Relaxed surfaces of RhNi2Ba2 (P-3m1)

Miller indices refer to the conventional cell with roughly a = 4.3 Å, c = 9.0 Å. A slab's termination, or an adsorbate's site, needn't be the most stable one. Unless it was free, the lattice is the bulk crystal's, which may come from another functional.

A (0001) slab (2 Ba, 2 Ni and 1 Rh atoms), relaxed in RPBE:
5
Lattice="4.2654 0 0 -2.1327 3.6939 0 0 0 20.8288" pbc="T T F"
Ba 2.133 1.231 7.933
Ni 0 2.463 10.047
Rh 0 0 10.414
Ni 2.133 1.231 10.781
Ba 0 2.463 12.896

A (0001) slab with H added as an adsorbate (6 Ba, 1 H, 6 Ni and 3 Rh atoms), relaxed in RPBE with the first 9 atoms held:
16
Lattice="0 7.3878 0 -6.398 3.6939 0 0 0 20.8288" pbc="T T F"
Ba -2.133 1.231 6.683
Ba -4.265 4.925 6.683
Ba 0 4.925 6.683
Ni -4.265 2.463 8.797
Ni 0 2.463 8.797
Ni -2.133 6.157 8.797
Rh 0 0 9.164
Rh -2.133 3.694 9.164
Rh -4.265 7.388 9.164
Ni -2.133 1.231 9.548
Ni -4.265 4.925 9.455
Ni 0 4.925 9.548
Ba -4.265 2.567 11.689
Ba -6.308 6.104 11.689
Ba -2.223 6.104 11.689
H -4.265 4.925 12.896

A (0001) slab with H added as an adsorbate (6 Ba, 1 H, 6 Ni and 3 Rh atoms), relaxed in RPBE with the first 9 atoms held:
16
Lattice="0 7.3878 0 -6.398 3.6939 0 0 0 20.8288" pbc="T T F"
Ba -2.133 1.231 6.683
Ba -4.265 4.925 6.683
Ba 0 4.925 6.683
Ni -4.265 2.463 8.797
Ni 0 2.463 8.797
Ni -2.133 6.157 8.797
Rh 0 0 9.164
Rh -2.133 3.694 9.164
Rh -4.265 7.388 9.164
Ni -2.138 1.234 9.523
Ni -4.26 4.928 9.523
Ni 0 4.919 9.523
Ba 0 2.343 11.699
Ba -4.369 2.522 11.699
Ba -2.029 6.216 11.699
H 0 0 12.943

A (0001) slab with S added as an adsorbate (6 Ba, 6 Ni, 3 Rh and 1 S atoms), relaxed in RPBE with the first 9 atoms held:
16
Lattice="0 7.3878 0 -6.398 3.6939 0 0 0 20.8288" pbc="T T F"
Ba -2.133 1.231 6.683
Ba -4.265 4.925 6.683
Ba 0 4.925 6.683
Ni -4.265 2.463 8.797
Ni 0 2.463 8.797
Ni -2.133 6.157 8.797
Rh 0 0 9.164
Rh -2.133 3.694 9.164
Rh -4.265 7.388 9.164
Ni -4.265 4.925 9.45
Ni -2.133 1.231 9.536
Ni 0 4.925 9.536
Ba -4.265 2.52 11.735
Ba -6.348 6.128 11.735
Ba -2.183 6.128 11.735
S -4.265 4.925 13.467

A (0001) slab with S added as an adsorbate (6 Ba, 6 Ni, 3 Rh and 1 S atoms), relaxed in RPBE with the first 9 atoms held:
16
Lattice="0 7.3878 0 -6.398 3.6939 0 0 0 20.8288" pbc="T T F"
Ba -2.133 1.231 6.683
Ba -4.265 4.925 6.683
Ba 0 4.925 6.683
Ni -4.265 2.463 8.797
Ni 0 2.463 8.797
Ni -2.133 6.157 8.797
Rh 0 0 9.164
Rh -2.133 3.694 9.164
Rh -4.265 7.388 9.164
Ni -2.133 1.232 9.515
Ni -4.265 4.926 9.515
Ni 0 4.924 9.515
Ba 0 2.397 11.743
Ba -4.322 2.495 11.743
Ba -2.076 6.189 11.743
S 0 0 13.49
